Relaxed crystal structures

CeAu2Si2 (I4/mmm), relaxed in PBE:
{"group": "I4/mmm", "cell": {"a": 4.337, "c": 10.236}, "sites": [["Ce", "2a", 0, 0, 0], ["Au", "4d", 0, 0.5, 0.25], ["Si", "4e", 0, 0, 0.3863]]}

CeIrAl4Si2 (P4/mmm), relaxed in PBE:
{"group": "P4/mmm", "cell": {"a": 4.258, "c": 7.948}, "sites": [["Ce", "1b", 0, 0, 0.5], ["Ir", "1a", 0, 0, 0], ["Al", "4i", 0, 0.5, 0.17], ["Si", "2h", 0.5, 0.5, 0.3573]]}

CeRh2Si (Cmcm), relaxed in PBE:
{"group": "Cmcm", "cell": {"a": 3.985, "b": 18.29, "c": 4.028}, "sites": [["Ce", "4c", 0, 0.0988, 0.25], ["Si", "4c", 0, 0.3207, 0.25], ["Rh", "4c", 0, 0.4501, 0.25], ["Rh", "4c", 0, 0.7499, 0.25]]}

CeIr2BeSi (P4/nmm), relaxed in PBE:
{"group": "P4/nmm", "origin": 2, "cell": {"a": 4.078, "c": 9.794}, "sites": [["Ce", "2c", 0.25, 0.25, 0.762], ["Be", "2a", 0.75, 0.25, 0], ["Ir", "2b", 0.75, 0.25, 0.5], ["Ir", "2c", 0.25, 0.25, 0.1165], ["Si", "2c", 0.25, 0.25, 0.3659]]}

CeIr2ZnSi (P4/nmm), relaxed in PBE:
{"group": "P4/nmm", "origin": 2, "cell": {"a": 4.065, "c": 10.733}, "sites": [["Ce", "2c", 0.25, 0.25, 0.7511], ["Zn", "2a", 0.75, 0.25, 0], ["Ir", "2b", 0.75, 0.25, 0.5], ["Ir", "2c", 0.25, 0.25, 0.159], ["Si", "2c", 0.25, 0.25, 0.3802]]}

CeIr2AlSi (P4/nmm), relaxed in PBE:
{"group": "P4/nmm", "origin": 2, "cell": {"a": 4.116, "c": 10.476}, "sites": [["Ce", "2c", 0.25, 0.25, 0.7474], ["Al", "2a", 0.75, 0.25, 0], ["Ir", "2b", 0.75, 0.25, 0.5], ["Ir", "2c", 0.25, 0.25, 0.1459], ["Si", "2c", 0.25, 0.25, 0.3768]]}

CeRhAl4Si2 (P4/mmm), relaxed in PBE:
{"group": "P4/mmm", "cell": {"a": 4.242, "c": 7.941}, "sites": [["Ce", "1b", 0, 0, 0.5], ["Rh", "1a", 0, 0, 0], ["Al", "4i", 0, 0.5, 0.1702], ["Si", "2h", 0.5, 0.5, 0.3571]]}

CeIr2GaSi (P4/nmm), relaxed in PBE:
{"group": "P4/nmm", "origin": 2, "cell": {"a": 4.129, "c": 10.437}, "sites": [["Ce", "2c", 0.25, 0.25, 0.7514], ["Ga", "2a", 0.75, 0.25, 0], ["Ir", "2b", 0.75, 0.25, 0.5], ["Ir", "2c", 0.25, 0.25, 0.1502], ["Si", "2c", 0.25, 0.25, 0.3774]]}
